Relaxed structures from a DFT study of SiMe3F adsorbed on bare NiAl(110)

They can include metastable forms and reference structures, such as a clean host or a free molecule. Learned potentials proposed many of the starting structures, and made any amorphous part.

A slab (Al32C3FH9Ni32Si), relaxed in r2SCAN+rVV10 with the first 32 atoms held:
78
Lattice="11.4299 0 0 -5.7149 8.0822 0 0 0 27" pbc="T T F"
Al 1.429 0 5
Al 4.286 0 5
Al 7.144 0 5
Al 10.001 0 5
Ni 0 2.021 5
Ni 2.857 2.021 5
Ni 5.715 2.021 5
Ni 8.572 2.021 5
Al -1.429 4.041 5
Al 1.429 4.041 5
Al 4.286 4.041 5
Al 7.144 4.041 5
Ni -2.857 6.062 5
Ni 0 6.062 5
Ni 2.857 6.062 5
Ni 5.715 6.062 5
Ni 0 0 7.021
Ni 2.857 0 7.021
Ni 5.715 0 7.021
Ni 8.572 0 7.021
Al -1.429 2.021 7.021
Al 1.429 2.021 7.021
Al 4.286 2.021 7.021
Al 7.144 2.021 7.021
Ni -2.857 4.041 7.021
Ni 0 4.041 7.021
Ni 2.857 4.041 7.021
Ni 5.715 4.041 7.021
Al -4.286 6.062 7.021
Al -1.429 6.062 7.021
Al 1.429 6.062 7.021
Al 4.286 6.062 7.021
Al 4.287 0.001 9.043
Al 10.001 0.003 9.041
Ni 0 2.022 9.009
Ni 2.857 2.019 9.009
Ni 5.717 2.019 9.011
Ni 8.571 2.022 9.01
Al -1.429 4.042 9.043
Al 1.426 4.044 9.035
Al 4.286 4.039 9.042
Al 7.146 4.043 9.034
Ni -2.857 6.063 9.011
Ni 0 6.062 9.012
Ni 2.87 6.062 9.033
Ni 5.701 6.062 9.033
Al -4.285 8.081 9.038
Al 1.427 8.081 9.038
Ni 2.858 0.005 10.948
Ni 5.715 0.004 10.947
Ni 11.428 -0.001 10.938
Ni 0 4.04 10.947
Ni 2.851 4.044 10.932
Ni 5.722 4.044 10.932
Ni 8.571 4.041 10.946
Ni 2.858 8.081 10.939
Al 1.429 2.022 11.131
Al 4.287 2.029 11.139
Al 7.143 2.022 11.134
Al 9.999 2.019 11.132
Al -4.277 6.063 11.123
Al -1.429 6.063 11.136
Al 1.42 6.064 11.123
Al 4.286 6.06 11.275
F 4.294 5.979 13.344
H 8.324 0.336 14.084
H -0.022 0.534 14.052
H -4.753 7.297 14.682
Si 4.272 6.761 14.817
H 1.816 7.003 14.775
C 5.755 7.861 14.839
C 2.669 7.677 14.885
H 8.282 0.115 15.841
H 0.117 0.294 15.801
H 3.53 4.688 15.922
H 5.294 4.797 15.894
C 4.375 5.37 16.035
H 4.369 5.75 17.059

A slab (Al32C3FH9Ni32Si), relaxed in r2SCAN+rVV10 with the first 32 atoms held:
78
Lattice="11.4299 0 0 -5.7149 8.0822 0 0 0 27" pbc="T T F"
Al 1.429 0 5
Al 4.286 0 5
Al 7.144 0 5
Al 10.001 0 5
Ni 0 2.021 5
Ni 2.857 2.021 5
Ni 5.715 2.021 5
Ni 8.572 2.021 5
Al -1.429 4.041 5
Al 1.429 4.041 5
Al 4.286 4.041 5
Al 7.144 4.041 5
Ni -2.857 6.062 5
Ni 0 6.062 5
Ni 2.857 6.062 5
Ni 5.715 6.062 5
Ni 0 0 7.021
Ni 2.857 0 7.021
Ni 5.715 0 7.021
Ni 8.572 0 7.021
Al -1.429 2.021 7.021
Al 1.429 2.021 7.021
Al 4.286 2.021 7.021
Al 7.144 2.021 7.021
Ni -2.857 4.041 7.021
Ni 0 4.041 7.021
Ni 2.857 4.041 7.021
Ni 5.715 4.041 7.021
Al -4.286 6.062 7.021
Al -1.429 6.062 7.021
Al 1.429 6.062 7.021
Al 4.286 6.062 7.021
Al 4.287 0.001 9.043
Al 10.001 0.003 9.04
Ni 0.001 2.022 9.008
Ni 2.857 2.019 9.009
Ni 5.717 2.019 9.011
Ni 8.571 2.022 9.011
Al -1.429 4.041 9.043
Al 1.426 4.044 9.035
Al 4.287 4.038 9.042
Al 7.146 4.043 9.034
Ni -2.857 6.062 9.011
Ni -0.001 6.062 9.012
Ni 2.871 6.062 9.034
Ni 5.702 6.062 9.032
Al -4.285 8.08 9.038
Al 1.427 8.081 9.038
Ni 2.858 0.004 10.948
Ni 5.715 0.004 10.948
Ni 0.001 4.04 10.947
Ni 2.85 4.043 10.931
Ni 5.722 4.043 10.932
Ni 8.572 4.039 10.947
Ni 2.858 8.081 10.938
Ni 5.713 8.08 10.938
Al -1.428 2.018 11.131
Al 1.428 2.021 11.132
Al 4.287 2.028 11.139
Al 7.143 2.021 11.136
Al -4.277 6.061 11.121
Al -1.429 6.063 11.136
Al 1.419 6.064 11.124
Al 4.286 6.059 11.271
F 4.257 5.973 13.336
H 0.506 0.103 14.079
H 8.9 0.668 14.107
H -4.581 6.678 14.745
H 2.058 7.534 14.704
Si 4.385 6.725 14.82
C 6.084 7.447 14.873
C 3.037 7.987 14.875
H 8.733 0.399 15.85
H -5.169 7.942 15.832
H 4.893 4.56 15.874
H 3.154 4.875 15.878
C 4.136 5.334 16.014
H 4.201 5.687 17.046

A slab (Al32C3FH9Ni32Si), relaxed in r2SCAN+rVV10 with the first 32 atoms held:
78
Lattice="11.4299 0 0 -5.7149 8.0822 0 0 0 27" pbc="T T F"
Al 1.429 0 5
Al 4.286 0 5
Al 7.144 0 5
Al 10.001 0 5
Ni 0 2.021 5
Ni 2.857 2.021 5
Ni 5.715 2.021 5
Ni 8.572 2.021 5
Al -1.429 4.041 5
Al 1.429 4.041 5
Al 4.286 4.041 5
Al 7.144 4.041 5
Ni -2.857 6.062 5
Ni 0 6.062 5
Ni 2.857 6.062 5
Ni 5.715 6.062 5
Ni 0 0 7.021
Ni 2.857 0 7.021
Ni 5.715 0 7.021
Ni 8.572 0 7.021
Al -1.429 2.021 7.021
Al 1.429 2.021 7.021
Al 4.286 2.021 7.021
Al 7.144 2.021 7.021
Ni -2.857 4.041 7.021
Ni 0 4.041 7.021
Ni 2.857 4.041 7.021
Ni 5.715 4.041 7.021
Al -4.286 6.062 7.021
Al -1.429 6.062 7.021
Al 1.429 6.062 7.021
Al 4.286 6.062 7.021
Al 4.289 0.002 9.034
Al 7.143 0 9.043
Al 9.998 0.003 9.035
Ni 0.013 2.021 9.033
Ni 2.844 2.021 9.033
Ni 5.715 2.022 9.011
Ni 8.572 2.021 9.011
Al -1.43 4.04 9.038
Al 1.428 4.044 9.041
Al 4.288 4.04 9.038
Al 7.144 4.043 9.043
Ni -2.856 6.06 9.011
Ni -0.002 6.063 9.01
Ni 2.858 6.063 9.009
Ni 5.714 6.06 9.009
Al -4.286 8.08 9.042
Ni 2.865 0.003 10.931
Ni 5.714 -0.001 10.946
Ni 11.423 0.002 10.931
Ni -2.858 4.045 10.947
Ni 0.001 4.04 10.938
Ni 2.856 4.04 10.938
Ni 5.715 4.046 10.948
Ni 2.858 8.081 10.947
Al 4.295 2.022 11.123
Al 7.144 2.022 11.135
Al 9.992 2.022 11.122
Al -4.285 6.07 11.139
Al -1.429 6.063 11.134
Al 1.427 6.059 11.133
Al 4.287 6.063 11.131
Al 1.429 2.019 11.272
F 1.425 1.935 13.337
H -0.133 4.465 14.06
H 2.957 4.478 14.059
H -1.017 3.09 14.721
H 3.853 3.112 14.722
Si 1.42 2.713 14.812
C -0.131 3.715 14.856
C 2.962 3.729 14.856
H -0.225 4.233 15.814
H 3.051 4.249 15.813
H 0.544 0.681 15.888
H 2.311 0.688 15.89
C 1.425 1.312 16.021
H 1.422 1.682 17.049

A slab (Al32C3FH9Ni32Si), relaxed in r2SCAN+rVV10 with the first 32 atoms held:
78
Lattice="11.4299 0 0 -5.7149 8.0822 0 0 0 27" pbc="T T F"
Al 1.429 0 5
Al 4.286 0 5
Al 7.144 0 5
Al 10.001 0 5
Ni 0 2.021 5
Ni 2.857 2.021 5
Ni 5.715 2.021 5
Ni 8.572 2.021 5
Al -1.429 4.041 5
Al 1.429 4.041 5
Al 4.286 4.041 5
Al 7.144 4.041 5
Ni -2.857 6.062 5
Ni 0 6.062 5
Ni 2.857 6.062 5
Ni 5.715 6.062 5
Ni 0 0 7.021
Ni 2.857 0 7.021
Ni 5.715 0 7.021
Ni 8.572 0 7.021
Al -1.429 2.021 7.021
Al 1.429 2.021 7.021
Al 4.286 2.021 7.021
Al 7.144 2.021 7.021
Ni -2.857 4.041 7.021
Ni 0 4.041 7.021
Ni 2.857 4.041 7.021
Ni 5.715 4.041 7.021
Al -4.286 6.062 7.021
Al -1.429 6.062 7.021
Al 1.429 6.062 7.021
Al 4.286 6.062 7.021
Al 4.287 0.002 9.043
Al 10.001 0.003 9.041
Ni 0.002 2.022 9.009
Ni 2.856 2.019 9.01
Ni 5.717 2.019 9.011
Ni 8.57 2.022 9.01
Al -1.429 4.041 9.042
Al 1.426 4.043 9.035
Al 4.287 4.039 9.042
Al 7.146 4.043 9.035
Ni -2.857 6.063 9.012
Ni -0.001 6.062 9.011
Ni 2.87 6.062 9.032
Ni 5.703 6.062 9.034
Al -4.284 8.08 9.037
Al 1.427 8.081 9.036
Ni 0.003 0 10.935
Ni 2.857 0.005 10.949
Ni 5.716 0.004 10.947
Ni 0 4.039 10.947
Ni 2.851 4.043 10.933
Ni 5.723 4.044 10.931
Ni 8.572 4.04 10.946
Ni 2.855 8.08 10.936
Al 1.429 2.022 11.136
Al 4.288 2.029 11.139
Al 7.145 2.021 11.139
Al 9.998 2.017 11.127
Al -4.276 6.063 11.126
Al -1.428 6.063 11.136
Al 1.42 6.063 11.12
Al 4.285 6.062 11.266
F 4.321 5.998 13.33
H 10.33 0.885 14.235
H 1.89 7.619 14.246
H -5.353 8.05 14.593
H 1.703 5.957 14.818
Si 4.068 6.647 14.844
C 10.757 0.133 14.901
C 2.243 6.893 14.983
H 4.188 4.399 15.84
H 5.785 5.151 15.776
H 10.765 0.542 15.916
C 4.728 5.338 15.974
H 1.978 7.264 15.977
H 4.629 5.638 17.02

A slab (Al32C3FH9Ni32Si), relaxed in rev-vdW-DF2 with the first 32 atoms held:
78
Lattice="11.5225 0 0 -5.7612 8.1476 0 0 0 27.2187" pbc="T T F"
Al 1.441 0 5.04
Al 4.321 0 5.04
Al 7.202 0 5.04
Al 10.082 0 5.04
Ni 0 2.037 5.04
Ni 2.88 2.037 5.04
Ni 5.761 2.037 5.04
Ni 8.641 2.037 5.04
Al -1.441 4.074 5.04
Al 1.441 4.074 5.04
Al 4.321 4.074 5.04
Al 7.202 4.074 5.04
Ni -2.88 6.111 5.04
Ni 0 6.111 5.04
Ni 2.88 6.111 5.04
Ni 5.761 6.111 5.04
Ni 0 0 7.078
Ni 2.88 0 7.078
Ni 5.761 0 7.078
Ni 8.641 0 7.078
Al -1.441 2.037 7.078
Al 1.441 2.037 7.078
Al 4.321 2.037 7.078
Al 7.202 2.037 7.078
Ni -2.88 4.074 7.078
Ni 0 4.074 7.078
Ni 2.88 4.074 7.078
Ni 5.761 4.074 7.078
Al -4.321 6.111 7.078
Al -1.441 6.111 7.078
Al 1.441 6.111 7.078
Al 4.321 6.111 7.078
Al 4.324 0.001 9.111
Al 7.201 0 9.119
Al 10.079 0.001 9.111
Ni 0.009 2.037 9.097
Ni 2.871 2.037 9.097
Ni 5.762 2.037 9.081
Ni 8.641 2.037 9.081
Al -1.442 4.072 9.114
Al 1.44 4.074 9.115
Al 4.323 4.072 9.114
Al 7.202 4.075 9.119
Ni -2.879 6.109 9.08
Ni -0.001 6.111 9.079
Ni 2.88 6.111 9.078
Ni 5.761 6.109 9.079
Al -4.321 8.146 9.117
Ni 2.887 0.001 11.024
Ni 11.517 0 11.025
Ni -2.881 4.076 11.041
Ni 0.003 4.072 11.031
Ni 2.877 4.072 11.031
Ni 5.762 4.077 11.041
Ni 0 8.146 11.04
Ni 2.88 8.146 11.041
Al 4.328 2.037 11.223
Al 7.201 2.038 11.237
Al 10.076 2.038 11.224
Al -4.32 6.117 11.241
Al -1.44 6.111 11.233
Al 1.439 6.108 11.233
Al 4.32 6.111 11.231
Al 1.441 2.033 11.36
F 1.446 1.924 13.507
H 2.978 4.521 14.147
H -0.137 4.475 14.168
H -1.008 3.111 14.902
H 3.897 3.178 14.86
Si 1.45 2.752 14.969
C -0.117 3.751 14.997
C 2.991 3.793 14.973
H -0.197 4.309 15.944
H 3.071 4.349 15.921
H 0.597 0.739 16.139
H 2.377 0.76 16.118
C 1.481 1.387 16.235
H 1.488 1.803 17.254

A slab (Al32C3FH9Ni32Si), relaxed in vdW-DF2 with the first 32 atoms held:
78
Lattice="11.7522 0 0 -5.8761 8.3101 0 0 0 27.7614" pbc="T T F"
Al 1.469 0 5.141
Al 4.407 0 5.141
Al 7.346 0 5.141
Al 10.283 0 5.141
Ni 0 2.078 5.141
Ni 2.938 2.078 5.141
Ni 5.876 2.078 5.141
Ni 8.814 2.078 5.141
Al -1.469 4.155 5.141
Al 1.469 4.155 5.141
Al 4.407 4.155 5.141
Al 7.346 4.155 5.141
Ni -2.938 6.233 5.141
Ni 0 6.233 5.141
Ni 2.938 6.233 5.141
Ni 5.876 6.233 5.141
Ni 0 0 7.219
Ni 2.938 0 7.219
Ni 5.876 0 7.219
Ni 8.814 0 7.219
Al -1.469 2.078 7.219
Al 1.469 2.078 7.219
Al 4.407 2.078 7.219
Al 7.346 2.078 7.219
Ni -2.938 4.155 7.219
Ni 0 4.155 7.219
Ni 2.938 4.155 7.219
Ni 5.876 4.155 7.219
Al -4.407 6.233 7.219
Al -1.469 6.233 7.219
Al 1.469 6.233 7.219
Al 4.407 6.233 7.219
Ni 2.938 6.233 9.25
Al 1.47 0 9.31
Al 4.409 0.001 9.308
Al 7.345 0.001 9.313
Al 10.281 0.001 9.309
Ni 0.002 2.078 9.256
Ni 2.936 2.078 9.256
Ni 5.876 2.078 9.252
Ni 8.815 2.078 9.253
Al -1.47 4.155 9.311
Al 1.468 4.155 9.308
Al 4.409 4.155 9.31
Al 7.346 4.156 9.314
Ni -2.937 6.232 9.252
Ni 0 6.233 9.251
Ni 5.876 6.232 9.251
Ni 0.001 0.002 11.271
Ni 2.939 0.002 11.271
Ni 5.875 0 11.281
Ni 8.815 0.001 11.282
Ni -2.937 4.156 11.283
Ni 0.005 4.153 11.275
Ni 2.934 4.154 11.274
Ni 5.876 4.157 11.282
Al -1.469 2.079 11.469
Al 1.47 2.075 11.531
Al 4.409 2.078 11.466
Al 7.345 2.079 11.473
Al -4.406 6.236 11.477
Al -1.468 6.233 11.47
Al 1.469 6.233 11.467
Al 4.407 6.234 11.466
F 1.484 1.996 14.146
H 3.161 4.571 14.554
H 0.046 4.696 14.63
H 4.024 3.252 15.351
C 3.155 3.912 15.427
Si 1.556 2.932 15.521
H -0.883 3.445 15.461
C 0.037 4.034 15.501
H 3.281 4.532 16.32
H -0.001 4.659 16.399
H 2.405 1.036 16.89
H 0.639 1.103 16.939
C 1.547 1.711 16.948
H 1.594 2.231 17.91
